Relaxed structures: LaRu2Si2N

A uniaxial stress strained LaRu2Si2N along [110]. Positive strain is tensile. Indices refer to the conventional cell of the ordered crystal (I4/mmm). The atoms and the rest of the lattice relaxed, so that the only stress is the imposed one.

LaRu2Si2N (I4/mmm), relaxed in r2SCAN-L (VASP):
{"group": "I4/mmm", "cell": {"a": 4.111, "c": 11.449}, "sites": [["La", "2a", 0, 0, 0], ["N", "2b", 0, 0, 0.5], ["Ru", "4d", 0, 0.5, 0.25], ["Si", "4e", 0, 0, 0.3487]]}

LaRu2Si2N (I4/mmm), relaxed in HSE12s (our DFT code):
{"group": "I4/mmm", "cell": {"a": 4.107, "c": 11.168}, "sites": [["La", "2a", 0, 0, 0], ["N", "2b", 0, 0, 0.5], ["Ru", "4d", 0, 0.5, 0.25], ["Si", "4e", 0, 0, 0.3457]]}

LaRu2Si2N (I4/mmm), relaxed in optB88-vdW (CP2K):
{"group": "I4/mmm", "cell": {"a": 4.133, "c": 11.479}, "sites": [["La", "2a", 0, 0, 0], ["N", "2b", 0, 0, 0.5], ["Ru", "4d", 0, 0.5, 0.25], ["Si", "4e", 0, 0, 0.3482]]}

LaRu2Si2N (I4/mmm), -3% uniaxial strain along [110], relaxed in r2SCAN (our DFT code):
{"group": "Fmmm", "cell": {"a": 5.631, "b": 5.821, "c": 11.592}, "sites": [["La", "4a", 0, 0, 0], ["N", "4b", 0, 0, 0.5], ["Ru", "8f", 0.25, 0.25, 0.25], ["Si", "8i", 0, 0, 0.3499]]}

LaRu2Si2N (I4/mmm), -3% uniaxial strain along [110], relaxed in PBEsol (our DFT code):
{"group": "Fmmm", "cell": {"a": 5.574, "b": 5.768, "c": 11.644}, "sites": [["La", "4a", 0, 0, 0], ["N", "4b", 0, 0, 0.5], ["Ru", "8f", 0.25, 0.25, 0.25], ["Si", "8i", 0, 0, 0.3509]]}

LaRu2Si2N (I4/mmm), -3% uniaxial strain along [110], relaxed in r2SCAN+SOC (our DFT code):
{"group": "Fmmm", "cell": {"a": 5.628, "b": 5.822, "c": 11.592}, "sites": [["La", "4a", 0, 0, 0], ["N", "4b", 0, 0, 0.5], ["Ru", "8f", 0.25, 0.25, 0.25], ["Si", "8i", 0, 0, 0.3499]]}

LaRu2Si2N (I4/mmm), -3% uniaxial strain along [110], relaxed in HSE06 (our DFT code):
{"group": "Fmmm", "cell": {"a": 5.635, "b": 5.828, "c": 11.426}, "sites": [["La", "4a", 0, 0, 0], ["N", "4b", 0, 0, 0.5], ["Ru", "8f", 0.25, 0.25, 0.25], ["Si", "8i", 0, 0, 0.348]]}

LaRu2Si2N (I4/mmm), -3% uniaxial strain along [110], relaxed in HSE12s (our DFT code):
{"group": "Fmmm", "cell": {"a": 5.634, "b": 5.822, "c": 11.346}, "sites": [["La", "4a", 0, 0, 0], ["N", "4b", 0, 0, 0.5], ["Ru", "8f", 0.25, 0.25, 0.25], ["Si", "8i", 0, 0, 0.3476]]}

LaRu2Si2N (I4/mmm), -3% uniaxial strain along [110], relaxed in optB88-vdW (CP2K):
{"group": "Fmmm", "cell": {"a": 5.67, "b": 5.86, "c": 11.659}, "sites": [["La", "4a", 0, 0, 0], ["N", "4b", 0, 0, 0.5], ["Ru", "8f", 0.25, 0.25, 0.25], ["Si", "8i", 0, 0, 0.3502]]}

LaRu2Si2N (I4/mmm), -1.5% uniaxial strain along [110], relaxed in r2SCAN (our DFT code):
{"group": "Fmmm", "cell": {"a": 5.718, "b": 5.81, "c": 11.508}, "sites": [["La", "4a", 0, 0, 0], ["N", "4b", 0, 0, 0.5], ["Ru", "8f", 0.25, 0.25, 0.25], ["Si", "8i", 0, 0, 0.349]]}

LaRu2Si2N (I4/mmm), -1.5% uniaxial strain along [110], relaxed in PBEsol (our DFT code):
{"group": "Fmmm", "cell": {"a": 5.66, "b": 5.755, "c": 11.567}, "sites": [["La", "4a", 0, 0, 0], ["N", "4b", 0, 0, 0.5], ["Ru", "8f", 0.25, 0.25, 0.25], ["Si", "8i", 0, 0, 0.3501]]}

LaRu2Si2N (I4/mmm), -1.5% uniaxial strain along [110], relaxed in r2SCAN+SOC (our DFT code):
{"group": "Fmmm", "cell": {"a": 5.716, "b": 5.81, "c": 11.511}, "sites": [["La", "4a", 0, 0, 0], ["N", "4b", 0, 0, 0.5], ["Ru", "8f", 0.25, 0.25, 0.25], ["Si", "8i", 0, 0, 0.349]]}

LaRu2Si2N (I4/mmm), -1.5% uniaxial strain along [110], relaxed in HSE06 (our DFT code):
{"group": "Fmmm", "cell": {"a": 5.722, "b": 5.816, "c": 11.344}, "sites": [["La", "4a", 0, 0, 0], ["N", "4b", 0, 0, 0.5], ["Ru", "8f", 0.25, 0.25, 0.25], ["Si", "8i", 0, 0, 0.3471]]}

LaRu2Si2N (I4/mmm), -1.5% uniaxial strain along [110], relaxed in HSE12s (our DFT code):
{"group": "Fmmm", "cell": {"a": 5.721, "b": 5.815, "c": 11.256}, "sites": [["La", "4a", 0, 0, 0], ["N", "4b", 0, 0, 0.5], ["Ru", "8f", 0.25, 0.25, 0.25], ["Si", "8i", 0, 0, 0.3466]]}

LaRu2Si2N (I4/mmm), -1.5% uniaxial strain along [110], relaxed in optB88-vdW (CP2K):
{"group": "Fmmm", "cell": {"a": 5.758, "b": 5.851, "c": 11.57}, "sites": [["La", "4a", 0, 0, 0], ["N", "4b", 0, 0, 0.5], ["Ru", "8f", 0.25, 0.25, 0.25], ["Si", "8i", 0, 0, 0.3493]]}

LaRu2Si2N (I4/mmm), +1.5% uniaxial strain along [110], relaxed in r2SCAN (our DFT code):
{"group": "Fmmm", "cell": {"a": 5.798, "b": 5.892, "c": 11.327}, "sites": [["La", "4a", 0, 0, 0], ["N", "4b", 0, 0, 0.5], ["Ru", "8f", 0.25, 0.25, 0.25], ["Si", "8i", 0, 0, 0.347]]}

LaRu2Si2N (I4/mmm), +1.5% uniaxial strain along [110], relaxed in PBEsol (our DFT code):
{"group": "Fmmm", "cell": {"a": 5.744, "b": 5.832, "c": 11.383}, "sites": [["La", "4a", 0, 0, 0], ["N", "4b", 0, 0, 0.5], ["Ru", "8f", 0.25, 0.25, 0.25], ["Si", "8i", 0, 0, 0.348]]}

LaRu2Si2N (I4/mmm), +1.5% uniaxial strain along [110], relaxed in r2SCAN+SOC (our DFT code):
{"group": "Fmmm", "cell": {"a": 5.796, "b": 5.89, "c": 11.336}, "sites": [["La", "4a", 0, 0, 0], ["N", "4b", 0, 0, 0.5], ["Ru", "8f", 0.25, 0.25, 0.25], ["Si", "8i", 0, 0, 0.3471]]}

LaRu2Si2N (I4/mmm), +1.5% uniaxial strain along [110], relaxed in HSE06 (our DFT code):
{"group": "Fmmm", "cell": {"a": 5.802, "b": 5.897, "c": 11.174}, "sites": [["La", "4a", 0, 0, 0], ["N", "4b", 0, 0, 0.5], ["Ru", "8f", 0.25, 0.25, 0.25], ["Si", "8i", 0, 0, 0.3453]]}

LaRu2Si2N (I4/mmm), +1.5% uniaxial strain along [110], relaxed in HSE12s (our DFT code):
{"group": "Fmmm", "cell": {"a": 5.802, "b": 5.895, "c": 11.081}, "sites": [["La", "4a", 0, 0, 0], ["N", "4b", 0, 0, 0.5], ["Ru", "8f", 0.25, 0.25, 0.25], ["Si", "8i", 0, 0, 0.3447]]}

LaRu2Si2N (I4/mmm), +1.5% uniaxial strain along [110], relaxed in optB88-vdW (CP2K):
{"group": "Fmmm", "cell": {"a": 5.84, "b": 5.933, "c": 11.39}, "sites": [["La", "4a", 0, 0, 0], ["N", "4b", 0, 0, 0.5], ["Ru", "8f", 0.25, 0.25, 0.25], ["Si", "8i", 0, 0, 0.3473]]}

LaRu2Si2N (I4/mmm), +3% uniaxial strain along [110], relaxed in r2SCAN (our DFT code):
{"group": "Fmmm", "cell": {"a": 5.79, "b": 5.979, "c": 11.246}, "sites": [["La", "4a", 0, 0, 0], ["N", "4b", 0, 0, 0.5], ["Ru", "8f", 0.25, 0.25, 0.25], ["Si", "8i", 0, 0, 0.3461]]}

LaRu2Si2N (I4/mmm), +3% uniaxial strain along [110], relaxed in PBEsol (our DFT code):
{"group": "Fmmm", "cell": {"a": 5.741, "b": 5.919, "c": 11.286}, "sites": [["La", "4a", 0, 0, 0], ["N", "4b", 0, 0, 0.5], ["Ru", "8f", 0.25, 0.25, 0.25], ["Si", "8i", 0, 0, 0.3469]]}

LaRu2Si2N (I4/mmm), +3% uniaxial strain along [110], relaxed in LDA (Quantum ESPRESSO):
{"group": "Fmmm", "cell": {"a": 5.694, "b": 5.877, "c": 11.235}, "sites": [["La", "4a", 0, 0, 0], ["N", "4b", 0, 0, 0.5], ["Ru", "8f", 0.25, 0.25, 0.25], ["Si", "8i", 0, 0, 0.3472]]}

LaRu2Si2N (I4/mmm), +3% uniaxial strain along [110], relaxed in r2SCAN-L (VASP):
{"group": "Fmmm", "cell": {"a": 5.803, "b": 5.989, "c": 11.275}, "sites": [["La", "4a", 0, 0, 0], ["N", "4b", 0, 0, 0.5], ["Ru", "8f", 0.25, 0.25, 0.25], ["Si", "8i", 0, 0, 0.3468]]}

LaRu2Si2N (I4/mmm), +3% uniaxial strain along [110], relaxed in r2SCAN+SOC (our DFT code):
{"group": "Fmmm", "cell": {"a": 5.788, "b": 5.977, "c": 11.253}, "sites": [["La", "4a", 0, 0, 0], ["N", "4b", 0, 0, 0.5], ["Ru", "8f", 0.25, 0.25, 0.25], ["Si", "8i", 0, 0, 0.3462]]}

LaRu2Si2N (I4/mmm), +3% uniaxial strain along [110], relaxed in HSE06 (our DFT code):
{"group": "Fmmm", "cell": {"a": 5.794, "b": 5.984, "c": 11.094}, "sites": [["La", "4a", 0, 0, 0], ["N", "4b", 0, 0, 0.5], ["Ru", "8f", 0.25, 0.25, 0.25], ["Si", "8i", 0, 0, 0.3444]]}

LaRu2Si2N (I4/mmm), +3% uniaxial strain along [110], relaxed in HSE12s (our DFT code):
{"group": "Fmmm", "cell": {"a": 5.796, "b": 5.982, "c": 11.0}, "sites": [["La", "4a", 0, 0, 0], ["N", "4b", 0, 0, 0.5], ["Ru", "8f", 0.25, 0.25, 0.25], ["Si", "8i", 0, 0, 0.3439]]}

LaRu2Si2N (I4/mmm), +3% uniaxial strain along [110], relaxed in optB88-vdW (CP2K):
{"group": "Fmmm", "cell": {"a": 5.831, "b": 6.021, "c": 11.309}, "sites": [["La", "4a", 0, 0, 0], ["N", "4b", 0, 0, 0.5], ["Ru", "8f", 0.25, 0.25, 0.25], ["Si", "8i", 0, 0, 0.3464]]}

LaRu2Si2N (I4/mmm), +3% uniaxial strain along [110], other dimensions held, relaxed in r2SCAN (our DFT code):
{"group": "Fmmm", "cell": {"a": 5.805, "b": 5.979, "c": 11.416}, "sites": [["La", "4a", 0, 0, 0], ["N", "4b", 0, 0, 0.5], ["Ru", "8f", 0.25, 0.25, 0.25], ["Si", "8i", 0, 0, 0.347]]}

LaRu2Si2N (I4/mmm), +3% uniaxial strain along [110], other dimensions held, relaxed in PBEsol (our DFT code):
{"group": "Fmmm", "cell": {"a": 5.746, "b": 5.919, "c": 11.481}, "sites": [["La", "4a", 0, 0, 0], ["N", "4b", 0, 0, 0.5], ["Ru", "8f", 0.25, 0.25, 0.25], ["Si", "8i", 0, 0, 0.348]]}

LaRu2Si2N (I4/mmm), +3% uniaxial strain along [110], other dimensions held, relaxed in r2SCAN+SOC (our DFT code):
{"group": "Fmmm", "cell": {"a": 5.803, "b": 5.977, "c": 11.424}, "sites": [["La", "4a", 0, 0, 0], ["N", "4b", 0, 0, 0.5], ["Ru", "8f", 0.25, 0.25, 0.25], ["Si", "8i", 0, 0, 0.3471]]}

LaRu2Si2N (I4/mmm), +3% uniaxial strain along [110], other dimensions held, relaxed in HSE06 (our DFT code):
{"group": "Fmmm", "cell": {"a": 5.81, "b": 5.984, "c": 11.259}, "sites": [["La", "4a", 0, 0, 0], ["N", "4b", 0, 0, 0.5], ["Ru", "8f", 0.25, 0.25, 0.25], ["Si", "8i", 0, 0, 0.3453]]}

LaRu2Si2N (I4/mmm), +3% uniaxial strain along [110], other dimensions held, relaxed in HSE12s (our DFT code):
{"group": "Fmmm", "cell": {"a": 5.808, "b": 5.982, "c": 11.168}, "sites": [["La", "4a", 0, 0, 0], ["N", "4b", 0, 0, 0.5], ["Ru", "8f", 0.25, 0.25, 0.25], ["Si", "8i", 0, 0, 0.3448]]}

LaRu2Si2N (I4/mmm), +3% uniaxial strain along [110], other dimensions held, relaxed in optB88-vdW (CP2K):
{"group": "Fmmm", "cell": {"a": 5.845, "b": 6.021, "c": 11.479}, "sites": [["La", "4a", 0, 0, 0], ["N", "4b", 0, 0, 0.5], ["Ru", "8f", 0.25, 0.25, 0.25], ["Si", "8i", 0, 0, 0.3473]]}
